Relaxed point defects in SmYGe2 (Pmn21)

Each is one defect in a periodic cell, named by the atoms that it adds and removes. Nearby atoms may have rearranged, and its site needn't be the most stable one. Unless it was free, the lattice is the bulk crystal's, which may come from another functional.

One Sm vacancy (Ge24Sm11Y12), relaxed in PBEsol:
47
Lattice="0 7.9709 -5.7792 0 15.9418 0 11.8006 0 0" pbc="T T T"
Sm 0 7.416 -5.112
Sm 3.937 7.413 -5.088
Sm 7.864 7.413 -5.088
Sm 3.944 15.388 -5.09
Sm 7.857 15.388 -5.09
Ge 1.964 9.662 -4.966
Ge 5.9 9.686 -4.953
Ge 9.836 9.662 -4.966
Ge 1.927 17.616 -5.006
Ge 9.873 17.616 -5.006
Ge 5.9 17.648 -4.931
Ge 1.959 5.638 -3.687
Ge 5.9 5.61 -3.707
Ge 9.841 5.638 -3.687
Ge 5.9 13.592 -3.699
Ge 1.93 13.656 -3.685
Ge 9.871 13.656 -3.685
Y 3.908 11.409 -3.562
Y 7.893 11.409 -3.562
Y 0 19.395 -3.565
Y 3.912 19.374 -3.567
Y 7.889 19.374 -3.567
Y 0 11.374 -3.547
Sm 1.943 16.483 -2.253
Sm 9.858 16.483 -2.253
Sm 1.94 8.521 -2.168
Sm 5.9 8.529 -2.197
Sm 9.861 8.521 -2.168
Sm 5.9 16.489 -2.187
Ge 0 6.263 -2.092
Ge 3.911 6.27 -2.053
Ge 7.889 6.27 -2.053
Ge 0 14.206 -2.062
Ge 3.918 14.225 -2.068
Ge 7.883 14.225 -2.068
Ge 3.916 2.342 -0.813
Ge 7.884 2.342 -0.813
Ge 0 2.351 -0.807
Ge 0 10.327 -0.795
Ge 3.924 10.326 -0.792
Ge 7.876 10.326 -0.792
Y 5.9 4.529 -0.683
Y 1.947 4.561 -0.656
Y 9.854 4.561 -0.656
Y 1.953 12.509 -0.671
Y 5.9 12.509 -0.676
Y 9.848 12.509 -0.671

One Y vacancy (Ge24Sm12Y11), relaxed in PBEsol:
47
Lattice="0 7.9709 -5.7792 0 15.9418 0 11.8006 0 0" pbc="T T T"
Sm 0 7.388 -5.114
Sm 3.911 7.421 -5.099
Sm 7.89 7.421 -5.099
Sm 0 15.395 -5.085
Sm 3.911 15.381 -5.095
Sm 7.889 15.381 -5.095
Ge 1.939 9.738 -4.973
Ge 5.9 9.666 -4.958
Ge 9.861 9.738 -4.973
Ge 1.961 17.654 -4.958
Ge 9.839 17.654 -4.958
Ge 5.9 17.631 -4.946
Ge 1.964 5.62 -3.683
Ge 5.9 5.639 -3.699
Ge 9.837 5.62 -3.683
Ge 5.9 13.606 -3.718
Y 3.955 11.407 -3.574
Y 7.846 11.407 -3.574
Ge 1.934 13.552 -3.64
Ge 9.866 13.552 -3.64
Y 3.942 19.377 -3.572
Y 7.858 19.377 -3.572
Y 0 19.38 -3.543
Sm 5.9 8.52 -2.198
Sm 1.945 8.561 -2.225
Sm 9.856 8.561 -2.225
Sm 1.953 16.498 -2.206
Sm 5.9 16.497 -2.207
Sm 9.848 16.498 -2.206
Ge 0 6.278 -2.053
Ge 3.917 6.271 -2.062
Ge 7.884 6.271 -2.062
Ge 0 14.237 -2.085
Ge 3.923 14.247 -2.079
Ge 7.878 14.247 -2.079
Ge 0 2.317 -0.814
Ge 3.923 2.332 -0.809
Ge 7.877 2.332 -0.809
Ge 0 10.306 -0.755
Ge 3.915 10.321 -0.818
Ge 7.886 10.321 -0.818
Y 5.9 4.531 -0.695
Y 1.948 12.502 -0.701
Y 5.9 12.51 -0.681
Y 9.853 12.502 -0.701
Y 1.957 4.522 -0.642
Y 9.843 4.522 -0.642

One Ge vacancy (Ge23Sm12Y12), relaxed in PBEsol:
47
Lattice="0 7.9709 -5.7792 0 15.9418 0 11.8006 0 0" pbc="T T T"
Sm 0 7.436 -5.059
Sm 3.925 7.416 -5.091
Sm 7.876 7.416 -5.091
Sm 0 15.358 -5.057
Sm 3.915 15.366 -5.084
Sm 7.886 15.366 -5.084
Ge 1.969 9.686 -4.951
Ge 5.9 9.675 -4.968
Ge 9.832 9.686 -4.951
Ge 1.96 17.646 -4.96
Ge 5.9 17.636 -4.968
Ge 9.841 17.646 -4.96
Ge 1.966 5.628 -3.692
Ge 5.9 5.619 -3.694
Ge 9.835 5.628 -3.692
Ge 5.9 13.586 -3.72
Y 0 11.435 -3.572
Y 3.924 11.424 -3.581
Y 7.876 11.424 -3.581
Ge 1.953 13.61 -3.634
Ge 9.847 13.61 -3.634
Y 0 19.375 -3.572
Y 3.928 19.373 -3.574
Y 7.873 19.373 -3.574
Sm 1.957 8.529 -2.195
Sm 5.9 8.528 -2.211
Sm 9.843 8.529 -2.195
Sm 1.984 16.46 -2.194
Sm 5.9 16.501 -2.212
Sm 9.817 16.46 -2.194
Ge 3.933 6.268 -2.068
Ge 7.868 6.268 -2.068
Ge 3.954 14.235 -2.086
Ge 7.847 14.235 -2.086
Ge 0 6.276 -2.049
Ge 0 2.308 -0.823
Ge 3.924 2.337 -0.815
Ge 7.876 2.337 -0.815
Ge 3.932 10.326 -0.804
Ge 7.868 10.326 -0.804
Ge 0 10.373 -0.821
Y 1.962 4.534 -0.667
Y 5.9 4.524 -0.695
Y 9.838 4.534 -0.667
Y 2.007 12.541 -0.688
Y 5.9 12.51 -0.682
Y 9.794 12.541 -0.688
